Relaxed structures: Fm-3m Ag(100) on Fm-3m SrF2(111)

5 cells of Ag(100) on 3 of SrF2(111), with [001] along [10-1]; the film is strained by +3.9% and +0.0% in the plane and −2.5% along its normal. The learned potential PET-MAD placed the film on the substrate, for up to three pairs of terminations. DFT then relaxed up to 6 Å on each side of the interface, with the rest of the substrate held and the rest of the film rigid, and the same atoms of each slab alone.

The interface (Ag30F36Sr18), relaxed in r2SCAN+rVV10:
84
Lattice="4.0827 0 0 -2.0414 10.6073 0 0 0 44.8" pbc="T T F"
F 0.004 0.002 7.09
F 2.046 3.538 7.09
F 0.004 7.074 7.09
Sr 2.043 1.178 7.906
Sr 0.002 4.714 7.906
Sr 2.043 8.249 7.906
F 0.004 2.357 8.744
F 2.045 5.893 8.744
F 0.004 9.428 8.744
F 2.043 1.18 10.382
F 0.001 4.716 10.382
F 2.043 8.252 10.382
Sr -0.002 2.357 11.222
Sr 2.039 5.893 11.222
Sr -0.002 9.429 11.222
F 0 0 12.059
F 2.041 3.536 12.059
F 0 7.072 12.059
F 0 2.357 13.725
F 2.041 5.893 13.725
F 0 9.429 13.725
Sr 0 0 14.559
Sr 2.041 3.536 14.559
Sr 0 7.072 14.559
F 2.041 1.179 15.392
F 0 4.714 15.392
F 2.041 8.25 15.392
F 0 0 17.059
F 2.041 3.536 17.059
F 0 7.072 17.059
Sr 2.041 1.179 17.892
Sr 0 4.714 17.892
Sr 2.041 8.25 17.892
F 0 2.357 18.726
F 2.041 5.893 18.726
F 0 9.429 18.726
F 2.041 1.179 20.392
F 0 4.714 20.392
F 2.041 8.25 20.392
Sr 0 2.357 21.225
Sr 2.041 5.89 21.219
Sr 0 9.43 21.222
F 0 0.002 22.064
F 2.042 3.535 22.063
F -0.001 7.07 22.054
F 0.003 2.371 23.705
F 2.038 5.891 23.696
F 0 9.419 23.7
Sr 0.001 0.004 24.543
Sr 2.043 3.532 24.545
Sr -0.004 7.072 24.523
F 2.048 1.168 25.297
F -0.003 4.742 25.34
F 2.036 8.234 25.323
Ag -0.158 5.511 27.814
Ag 1.887 7.692 27.785
Ag -0.154 9.848 27.848
Ag -0.162 1.351 27.898
Ag 1.879 3.417 27.963
Ag -0.153 7.677 29.739
Ag 1.879 1.298 29.843
Ag 1.886 5.601 29.775
Ag 1.887 9.789 29.784
Ag -0.162 3.453 29.855
Ag -0.16 1.307 31.783
Ag 1.883 3.46 31.78
Ag -0.156 5.586 31.763
Ag 1.886 7.687 31.753
Ag -0.157 9.779 31.762
Ag 1.884 1.321 33.761
Ag -0.157 3.443 33.761
Ag 1.884 5.564 33.761
Ag -0.157 7.685 33.761
Ag 1.884 9.807 33.761
Ag -0.16 1.319 35.76
Ag 1.881 3.44 35.76
Ag -0.16 5.561 35.76
Ag 1.881 7.683 35.76
Ag -0.16 9.804 35.76
Ag 1.88 1.32 37.71
Ag -0.162 3.442 37.71
Ag 1.88 5.563 37.71
Ag -0.162 7.685 37.71
Ag 1.88 9.806 37.71

The strained slab of Fm-3m Ag(100) alone (Ag30), relaxed in r2SCAN+rVV10:
30
Lattice="4.0827 0 0 -2.0414 10.6073 0 0 0 23.04" pbc="T T F"
Ag -0.159 1.324 6.614
Ag 1.882 3.446 6.614
Ag -0.159 5.567 6.614
Ag 1.882 7.689 6.614
Ag -0.159 9.81 6.614
Ag 1.883 1.324 8.554
Ag -0.159 3.445 8.554
Ag 1.883 5.567 8.554
Ag -0.159 7.688 8.554
Ag 1.883 9.809 8.554
Ag -0.158 1.323 10.519
Ag 1.884 3.445 10.519
Ag -0.158 5.566 10.519
Ag 1.884 7.688 10.519
Ag -0.158 9.809 10.519
Ag 1.885 1.324 12.515
Ag -0.157 3.445 12.515
Ag 1.885 5.567 12.515
Ag -0.157 7.688 12.515
Ag 1.885 9.809 12.515
Ag -0.16 1.321 14.514
Ag 1.881 3.442 14.514
Ag -0.16 5.564 14.514
Ag 1.881 7.685 14.514
Ag -0.16 9.807 14.514
Ag 1.88 1.323 16.464
Ag -0.161 3.444 16.464
Ag 1.88 5.566 16.464
Ag -0.161 7.687 16.464
Ag 1.88 9.809 16.464
